Relaxed structures: ScIr2Ga4

In ScIr2Ga4, every Ir atom was replaced by Cu, Pt or Au. Each began in the structure of ScIr2Ga4, and the atoms and the lattice relaxed within its symmetry.

ScIr2Ga4 (R-3m), relaxed in rVV10 (VASP):
{"group": "R-3m", "cell": {"a": 4.403, "c": 21.172}, "sites": [["Ga", "6c", 0, 0, 0.1342], ["Ga", "6c", 0, 0, 0.3918], ["Ir", "6c", 0, 0, 0.2555], ["Sc", "3a", 0, 0, 0]]}

ScIr2Ga4 (R-3m), relaxed in vdW-DF3-opt2 (Quantum ESPRESSO):
{"group": "R-3m", "cell": {"a": 4.331, "c": 20.829}, "sites": [["Ga", "6c", 0, 0, 0.1342], ["Ga", "6c", 0, 0, 0.3921], ["Ir", "6c", 0, 0, 0.2556], ["Sc", "3a", 0, 0, 0]]}

ScIr2Ga4 (R-3m), relaxed in r2SCAN+SOC (our DFT code):
{"group": "R-3m", "cell": {"a": 4.315, "c": 20.87}, "sites": [["Ga", "6c", 0, 0, 0.1342], ["Ga", "6c", 0, 0, 0.3933], ["Ir", "6c", 0, 0, 0.2548], ["Sc", "3a", 0, 0, 0]]}

ScCu2Ga4 (R-3m), relaxed in PBEsol (our DFT code):
{"group": "R-3m", "cell": {"a": 4.154, "c": 21.752}, "sites": [["Cu", "6c", 0, 0, 0.2476], ["Ga", "6c", 0, 0, 0.1328], ["Ga", "6c", 0, 0, 0.3944], ["Sc", "3a", 0, 0, 0]]}

ScCu2Ga4 (R-3m), relaxed in r2SCAN+SOC (our DFT code):
{"group": "R-3m", "cell": {"a": 4.159, "c": 22.064}, "sites": [["Cu", "6c", 0, 0, 0.2459], ["Ga", "6c", 0, 0, 0.1326], ["Ga", "6c", 0, 0, 0.3957], ["Sc", "3a", 0, 0, 0]]}

ScCu2Ga4 (R-3m), relaxed in HSE06 (our DFT code):
{"group": "R-3m", "cell": {"a": 4.214, "c": 21.963}, "sites": [["Cu", "6c", 0, 0, 0.2478], ["Ga", "6c", 0, 0, 0.1324], ["Ga", "6c", 0, 0, 0.3947], ["Sc", "3a", 0, 0, 0]]}

ScCu2Ga4 (R-3m), relaxed in HSE12s (our DFT code):
{"group": "R-3m", "cell": {"a": 4.226, "c": 21.982}, "sites": [["Cu", "6c", 0, 0, 0.2481], ["Ga", "6c", 0, 0, 0.1323], ["Ga", "6c", 0, 0, 0.3949], ["Sc", "3a", 0, 0, 0]]}

ScPt2Ga4 (R-3m), relaxed in PBEsol (our DFT code):
{"group": "R-3m", "cell": {"a": 4.331, "c": 21.144}, "sites": [["Ga", "6c", 0, 0, 0.133], ["Ga", "6c", 0, 0, 0.3897], ["Pt", "6c", 0, 0, 0.2535], ["Sc", "3a", 0, 0, 0]]}

ScPt2Ga4 (R-3m), relaxed in rVV10 (VASP):
{"group": "R-3m", "cell": {"a": 4.44, "c": 21.609}, "sites": [["Ga", "6c", 0, 0, 0.1332], ["Ga", "6c", 0, 0, 0.3888], ["Pt", "6c", 0, 0, 0.2539], ["Sc", "3a", 0, 0, 0]]}

ScPt2Ga4 (R-3m), relaxed in vdW-DF3-opt2 (Quantum ESPRESSO):
{"group": "R-3m", "cell": {"a": 4.36, "c": 21.264}, "sites": [["Ga", "6c", 0, 0, 0.1332], ["Ga", "6c", 0, 0, 0.3893], ["Pt", "6c", 0, 0, 0.2538], ["Sc", "3a", 0, 0, 0]]}

ScPt2Ga4 (R-3m), relaxed in r2SCAN+SOC (our DFT code):
{"group": "R-3m", "cell": {"a": 4.334, "c": 21.337}, "sites": [["Ga", "6c", 0, 0, 0.1332], ["Ga", "6c", 0, 0, 0.391], ["Pt", "6c", 0, 0, 0.2527], ["Sc", "3a", 0, 0, 0]]}

ScPt2Ga4 (R-3m), relaxed in HSE06 (our DFT code):
{"group": "R-3m", "cell": {"a": 4.343, "c": 21.346}, "sites": [["Ga", "6c", 0, 0, 0.1333], ["Ga", "6c", 0, 0, 0.3913], ["Pt", "6c", 0, 0, 0.2533], ["Sc", "3a", 0, 0, 0]]}

ScPt2Ga4 (R-3m), relaxed in HSE12s (our DFT code):
{"group": "R-3m", "cell": {"a": 4.336, "c": 21.361}, "sites": [["Ga", "6c", 0, 0, 0.1334], ["Ga", "6c", 0, 0, 0.3918], ["Pt", "6c", 0, 0, 0.2531], ["Sc", "3a", 0, 0, 0]]}

ScAu2Ga4 (R-3m), relaxed in PBEsol (our DFT code):
{"group": "R-3m", "cell": {"a": 4.352, "c": 22.571}, "sites": [["Au", "6c", 0, 0, 0.2471], ["Ga", "6c", 0, 0, 0.1319], ["Ga", "6c", 0, 0, 0.3882], ["Sc", "3a", 0, 0, 0]]}

ScAu2Ga4 (R-3m), relaxed in r2SCAN+SOC (our DFT code):
{"group": "R-3m", "cell": {"a": 4.335, "c": 23.023}, "sites": [["Au", "6c", 0, 0, 0.2449], ["Ga", "6c", 0, 0, 0.1321], ["Ga", "6c", 0, 0, 0.3902], ["Sc", "3a", 0, 0, 0]]}

ScAu2Ga4 (R-3m), relaxed in HSE06 (our DFT code):
{"group": "R-3m", "cell": {"a": 4.382, "c": 22.841}, "sites": [["Au", "6c", 0, 0, 0.2467], ["Ga", "6c", 0, 0, 0.132], ["Ga", "6c", 0, 0, 0.3894], ["Sc", "3a", 0, 0, 0]]}

ScAu2Ga4 (R-3m), relaxed in HSE12s (our DFT code):
{"group": "R-3m", "cell": {"a": 4.384, "c": 22.847}, "sites": [["Au", "6c", 0, 0, 0.2466], ["Ga", "6c", 0, 0, 0.132], ["Ga", "6c", 0, 0, 0.3897], ["Sc", "3a", 0, 0, 0]]}

ScCu2Ga4 (R-3m), held on the lattice of ScIr2Ga4, relaxed in r2SCAN (our DFT code):
{"group": "R-3m", "cell": {"a": 4.317, "c": 20.855}, "sites": [["Cu", "6c", 0, 0, 0.2512], ["Ga", "6c", 0, 0, 0.133], ["Ga", "6c", 0, 0, 0.3924], ["Sc", "3a", 0, 0, 0]]}

ScCu2Ga4 (R-3m), held on the lattice of ScIr2Ga4, relaxed in PBEsol (our DFT code):
{"group": "R-3m", "cell": {"a": 4.305, "c": 20.725}, "sites": [["Cu", "6c", 0, 0, 0.2525], ["Ga", "6c", 0, 0, 0.1333], ["Ga", "6c", 0, 0, 0.3923], ["Sc", "3a", 0, 0, 0]]}

ScCu2Ga4 (R-3m), held on the lattice of ScIr2Ga4, relaxed in r2SCAN+SOC (our DFT code):
{"group": "R-3m", "cell": {"a": 4.315, "c": 20.871}, "sites": [["Cu", "6c", 0, 0, 0.2511], ["Ga", "6c", 0, 0, 0.133], ["Ga", "6c", 0, 0, 0.3924], ["Sc", "3a", 0, 0, 0]]}

ScCu2Ga4 (R-3m), held on the lattice of ScIr2Ga4, relaxed in HSE06 (our DFT code):
{"group": "R-3m", "cell": {"a": 4.32, "c": 20.83}, "sites": [["Cu", "6c", 0, 0, 0.2523], ["Ga", "6c", 0, 0, 0.1331], ["Ga", "6c", 0, 0, 0.3925], ["Sc", "3a", 0, 0, 0]]}

ScCu2Ga4 (R-3m), held on the lattice of ScIr2Ga4, relaxed in HSE12s (our DFT code):
{"group": "R-3m", "cell": {"a": 4.314, "c": 20.805}, "sites": [["Cu", "6c", 0, 0, 0.2525], ["Ga", "6c", 0, 0, 0.1331], ["Ga", "6c", 0, 0, 0.3931], ["Sc", "3a", 0, 0, 0]]}
